Relaxed structures: KSrRhH6

Biaxial strain was applied to KSrRhH6 in the (110) plane. Positive strain is tensile. The atoms and the rest of the lattice relaxed, so that the only stress is the imposed one.

KSrRhH6 (F-43m), +1% biaxial strain in the (110) plane, relaxed in r2SCAN:
{"group": "Imm2", "cell": {"a": 5.43, "b": 5.522, "c": 7.809}, "sites": [["H", "2b", 0, 0.5, 0.5375], ["H", "2b", 0, 0.5, 0.9634], ["H", "8e", 0.2162, 0.2868, 0.75], ["K", "2a", 0, 0, 0.9982], ["Rh", "2b", 0, 0.5, 0.7502], ["Sr", "2a", 0, 0, 0.5007]]}

KSrRhH6 (F-43m), +1% biaxial strain in the (110) plane, relaxed in PBEsol:
{"group": "Imm2", "cell": {"a": 5.382, "b": 5.474, "c": 7.742}, "sites": [["H", "2b", 0, 0.5, 0.5357], ["H", "2b", 0, 0.5, 0.9653], ["H", "8e", 0.2183, 0.285, 0.75], ["K", "2a", 0, 0, 0.9981], ["Rh", "2b", 0, 0.5, 0.7503], ["Sr", "2a", 0, 0, 0.5008]]}

KSrRhH6 (F-43m), +1% biaxial strain in the (110) plane, relaxed in r2SCAN+D3(BJ)-ATM:
{"group": "Imm2", "cell": {"a": 5.397, "b": 5.488, "c": 7.762}, "sites": [["H", "2b", 0, 0.5, 0.5363], ["H", "2b", 0, 0.5, 0.9645], ["H", "8e", 0.2174, 0.2856, 0.75], ["K", "2a", 0, 0, 0.9981], ["Rh", "2b", 0, 0.5, 0.7502], ["Sr", "2a", 0, 0, 0.5009]]}

KSrRhH6 (F-43m), +2% biaxial strain in the (110) plane, relaxed in r2SCAN:
{"group": "Imm2", "cell": {"a": 5.396, "b": 5.577, "c": 7.887}, "sites": [["H", "2b", 0, 0.5, 0.54], ["H", "2b", 0, 0.5, 0.9618], ["H", "8e", 0.2174, 0.2885, 0.75], ["K", "2a", 0, 0, 0.9965], ["Rh", "2b", 0, 0.5, 0.7505], ["Sr", "2a", 0, 0, 0.5012]]}

KSrRhH6 (F-43m), +2% biaxial strain in the (110) plane, relaxed in PBEsol:
{"group": "Imm2", "cell": {"a": 5.346, "b": 5.528, "c": 7.818}, "sites": [["H", "2b", 0, 0.5, 0.5382], ["H", "2b", 0, 0.5, 0.9637], ["H", "8e", 0.2196, 0.2868, 0.75], ["K", "2a", 0, 0, 0.9963], ["Rh", "2b", 0, 0.5, 0.7506], ["Sr", "2a", 0, 0, 0.5013]]}

KSrRhH6 (F-43m), +2% biaxial strain in the (110) plane, relaxed in r2SCAN+D3(BJ)-ATM:
{"group": "Imm2", "cell": {"a": 5.362, "b": 5.543, "c": 7.838}, "sites": [["H", "2b", 0, 0.5, 0.5388], ["H", "2b", 0, 0.5, 0.9629], ["H", "8e", 0.2186, 0.2873, 0.75], ["K", "2a", 0, 0, 0.9964], ["Rh", "2b", 0, 0.5, 0.7505], ["Sr", "2a", 0, 0, 0.5015]]}

KSrRhH6 (F-43m), +3% biaxial strain in the (110) plane, relaxed in r2SCAN:
{"group": "Imm2", "cell": {"a": 5.364, "b": 5.631, "c": 7.964}, "sites": [["H", "2b", 0, 0.5, 0.0397], ["H", "2b", 0, 0.5, 0.4576], ["H", "8e", 0.2185, 0.2902, 0.2499], ["K", "2a", 0, 0, 0.0051], ["Rh", "2b", 0, 0.5, 0.2492], ["Sr", "2a", 0, 0, 0.4987]]}

KSrRhH6 (F-43m), +3% biaxial strain in the (110) plane, relaxed in PBEsol:
{"group": "Imm2", "cell": {"a": 5.313, "b": 5.583, "c": 7.895}, "sites": [["H", "2b", 0, 0.5, 0.5407], ["H", "2b", 0, 0.5, 0.9622], ["H", "8e", 0.2208, 0.2886, 0.75], ["K", "2a", 0, 0, 0.9946], ["Rh", "2b", 0, 0.5, 0.7509], ["Sr", "2a", 0, 0, 0.5014]]}

KSrRhH6 (F-43m), +3% biaxial strain in the (110) plane, relaxed in r2SCAN+D3(BJ)-ATM:
{"group": "Imm2", "cell": {"a": 5.33, "b": 5.597, "c": 7.915}, "sites": [["H", "2b", 0, 0.5, 0.0386], ["H", "2b", 0, 0.5, 0.4588], ["H", "8e", 0.2197, 0.289, 0.25], ["K", "2a", 0, 0, 0.0052], ["Rh", "2b", 0, 0.5, 0.2493], ["Sr", "2a", 0, 0, 0.4981]]}

KSrRhH6 (F-43m), +3% biaxial strain in the (110) plane, other dimensions held, relaxed in r2SCAN:
{"group": "Imm2", "cell": {"a": 5.467, "b": 5.631, "c": 7.964}, "sites": [["H", "2b", 0, 0.5, 0.04], ["H", "2b", 0, 0.5, 0.4582], ["H", "8e", 0.2148, 0.2904, 0.2499], ["K", "2a", 0, 0, 0.003], ["Rh", "2b", 0, 0.5, 0.2494], ["Sr", "2a", 0, 0, 0.4997]]}

KSrRhH6 (F-43m), +3% biaxial strain in the (110) plane, other dimensions held, relaxed in PBEsol:
{"group": "Imm2", "cell": {"a": 5.42, "b": 5.583, "c": 7.895}, "sites": [["H", "2b", 0, 0.5, 0.5401], ["H", "2b", 0, 0.5, 0.9618], ["H", "8e", 0.2168, 0.2887, 0.7501], ["K", "2a", 0, 0, 0.9969], ["Rh", "2b", 0, 0.5, 0.7506], ["Sr", "2a", 0, 0, 0.5004]]}

KSrRhH6 (F-43m), +3% biaxial strain in the (110) plane, other dimensions held, relaxed in r2SCAN+D3(BJ)-ATM:
{"group": "Imm2", "cell": {"a": 5.434, "b": 5.597, "c": 7.915}, "sites": [["H", "2b", 0, 0.5, 0.0389], ["H", "2b", 0, 0.5, 0.4594], ["H", "8e", 0.216, 0.2892, 0.25], ["K", "2a", 0, 0, 0.0031], ["Rh", "2b", 0, 0.5, 0.2495], ["Sr", "2a", 0, 0, 0.4992]]}
